Crystal record: La3Sc2GaTe9 (P31m)

This crystal was derived from LaAlTe3 (P3m1; itself a randomly generated crystal) by replacing Al by Sc, then replacing 33.3% of the Sc by Ga in an ordered pattern.

How was it computed?
Structure relaxed by PBE+D3(BJ) in the program VASP. Also run on that structure: the hybrid PBE0 (VASP) and r2SCAN (VASP).

Computing times, on virtual CPUs of a shared server
Method | k-points | One run
PBE+D3(BJ) (VASP) | 4×4×2 | 5.2 min on 2 CPUs
r2SCAN (VASP) | 4×4×2 | 13 min on 6 CPUs
PBE0 (VASP) | 2×2×1 | 6.1 min on 2 CPUs
One run is the wall time to compute the 15-atom cell from scratch, at fixed geometry with those k-points, plus any analysis of its bands, orbitals and charges, which differs between methods.

A machine-learned potential finds that this structure, once disturbed, distorts and gains at least 114 meV per atom. The PBE0 k-mesh misses a band edge, which was reached by a step of 0.19 eV along the PBE+D3(BJ) bands. Spin-orbit coupling is left out of the properties listed below, though the crystal holds Te. In PBE+D3(BJ), the conduction edge lies off the points of symmetry and was only roughly located, which at times puts the electron mass 10% or more off.

Where are the atoms?
The crystal is trigonal (P31m). Its primitive cell in POSCAR format:
La3Sc2GaTe9
1.0
6.7957 3.9235 0
0 -7.847 0
0 0 -10.3815
Ga Sc Te La
1 2 9 3
Direct
0 0 0.3959
0.3333 0.6667 0.3779
0.6667 0.3333 0.3779
0.3327 0 0.9909
0.6673 0.6673 0.9909
0 0.3327 0.9909
0 0 0.6456
0.3333 0.6667 0.6379
0.6667 0.3333 0.6379
0 0.6866 0.2884
0.3134 0.3134 0.2884
0.6866 0 0.2884
0 0.665 0.8287
0.335 0.335 0.8287
0.665 0 0.8287

What does the calculation predict?
Property | Method and value
Band gap (eV) | PBE+D3(BJ) gives 0.59, PBE0 gives 1.93, r2SCAN gives 0.81
Formation energy (eV/atom) | PBE+D3(BJ) gives −1.003
Volume per atom (Å³) | PBE+D3(BJ) gives 36.91
Harmonic-mean electron mass (m_e) | PBE+D3(BJ) gives 0.603
Harmonic-mean hole mass (m_e) | PBE+D3(BJ) gives 0.70

In PBE+D3(BJ) the gap is indirect; the valence edge is mainly Te p; the conduction edge is mainly Sc d and Ga s.